Relaxed structures from a DFT study of the aqueous cleavage of the Ti-N bond of Ti(OH)3-NHTi(OH)3 (a cluster model of the oxidised surface of a nitride of Ti) by NH2OH (by its O); 3 further explicit waters

They can include metastable forms and fragments. Learned potentials proposed many of the starting structures.

The reactants' complex (16 H, 2 N, 10 O and 2 Ti atoms, singlet), relaxed in B3LYP-D4 in a continuum of water:
30
pbc="F F F"
O 1.239 -1.387 0.847
Ti 1.092 0.106 1.928
O 1.675 -0.29 3.642
O 1.9 1.429 1.272
N -0.885 0.714 2.071
Ti -2.097 0.707 0.388
O -2.928 -0.963 0.374
O -1.11 0.84 -0.974
O -3.27 2.115 0.546
O 1.957 2.53 -1.021
N 1.312 1.606 -1.852
O 2.08 -1.093 -1.781
O -0.525 -1.553 -2.317
O -0.972 -2.919 0.108
H 1.639 -1.323 -0.052
H 2.271 0.286 4.145
H 0.324 1.388 -1.511
H -1.362 0.151 2.787
H -3.703 -1.118 0.938
H -0.194 -2.43 0.464
H 1.949 2.106 -0.086
H 1.184 -1.371 -2.114
H 1.264 2.019 -2.791
H 1.831 0.698 -1.904
H 2.733 -1.63 -2.253
H -3.298 2.884 -0.044
H -0.712 -2.181 -1.582
H -0.79 -0.686 -1.931
H -0.878 1.675 2.436
H -1.726 -2.308 0.269

The products' complex (16 H, 2 N, 10 O and 2 Ti atoms, singlet), relaxed in B3LYP-D4 in a continuum of water:
30
pbc="F F F"
O -0.134 1.182 1.016
Ti 0.271 -0.354 1.556
O 2.029 -0.787 0.986
O -1.208 -1.077 2.516
N 1.138 0.186 3.494
Ti 1.48 1.101 -2.302
O 1.033 2.387 -1.095
O 2.201 1.823 -3.821
O 2.815 0.144 -1.459
O 0.334 -0.425 -2.404
N -0.498 0.61 -2.899
O -3.073 -1.352 0.547
O -2.376 1.127 -0.69
O -0.412 -1.53 -0.091
H 0.607 2.051 -0.259
H 2.409 -1.644 1.233
H -1.084 -1.907 3.002
H 0.47 0.672 4.099
H -3.724 -2.064 0.633
H 2.358 1.34 -4.649
H 2.597 -0.261 -0.579
H 1.453 -0.641 4.009
H -0.795 0.396 -3.855
H -1.3 0.758 -2.26
H -2.599 -1.294 1.414
H 1.954 0.796 3.393
H -1.609 1.227 -0.082
H -2.795 0.3 -0.379
H -1.393 -1.607 -0.099
H -0.147 -1.155 -0.975

An intermediate (16 H, 2 N, 10 O and 2 Ti atoms, singlet), relaxed in B3LYP-D4 in a continuum of water:
30
pbc="F F F"
O -2.311 -1.642 2.51
Ti -1.45 -0.579 1.259
O -1.961 1.027 1.283
O -1.52 -1.337 -0.444
N 0.562 -0.479 1.672
Ti 1.865 -0.194 -0.024
O 1.231 1.823 0.146
O 3.425 -0.059 0.502
O 1.613 0.007 -1.91
O 1.73 -2.185 -0.232
N 0.786 -2.692 -1.118
O -1.117 2.35 -1.01
O -0.057 2.755 2.343
O -0.936 0.168 -2.679
H -2.917 -1.298 3.184
H -0.808 2.168 2.08
H -0.181 -2.341 -0.869
H 0.857 -1.359 2.109
H 0.976 2.169 1.04
H 0.049 0.086 -2.54
H 2.356 0.17 -2.509
H -1.109 -0.032 -3.611
H 0.997 -2.382 -2.081
H 0.803 -3.721 -1.091
H -1.547 1.93 -0.227
H -1.183 1.669 -1.716
H 0.185 2.47 3.237
H 0.425 2.041 -0.409
H 0.728 0.254 2.369
H -1.491 -0.79 -1.265

An intermediate (16 H, 2 N, 10 O and 2 Ti atoms, singlet), relaxed in B3LYP-D4 in a continuum of water:
30
pbc="F F F"
O 0.862 -2.358 1.417
Ti 1.172 -0.701 2.152
O 1.549 -0.784 3.96
O 2.291 0.192 1.23
N -0.535 0.388 1.758
Ti -1.207 0.464 -0.259
O -2.582 -0.782 0.02
O -1.971 1.901 -0.623
O -0.347 -0.313 -1.791
O 0.907 1.567 -0.289
N 1.4 1.711 -1.586
O -1.876 -2.987 1.55
O -0.482 3.58 -2.196
O 1.21 -2.47 -1.272
H 1.029 -2.482 0.445
H 2.243 -0.262 4.392
H 1.164 0.84 -2.107
H -1.311 0.015 2.316
H -3.503 -0.49 0.089
H 0.619 -1.708 -1.513
H 1.594 0.995 0.292
H -0.905 -2.841 1.568
H -0.835 3.599 -3.099
H 2.412 1.901 -1.578
H -2.201 -2.23 1.011
H -0.84 -0.404 -2.62
H -1.133 3.046 -1.672
H 0.857 2.514 -2.012
H -0.381 1.345 2.097
H 0.801 -3.247 -1.68

A reactant or product on its own (5 H, 1 N, 4 O and 1 Ti atoms, singlet), relaxed in B3LYP-D4 in a continuum of water:
11
pbc="F F F"
N 0.067 0.834 1.346
O 0.087 1.453 0.082
Ti -0.028 -0.386 -0.349
O 0.025 0.003 -2.161
O 1.371 -1.52 -0.018
O -1.599 -1.275 -0.048
H 0.931 1.021 1.865
H -0.758 1.117 1.886
H 0.088 0.891 -2.542
H 2.301 -1.255 0.07
H -2.484 -0.883 -0.129
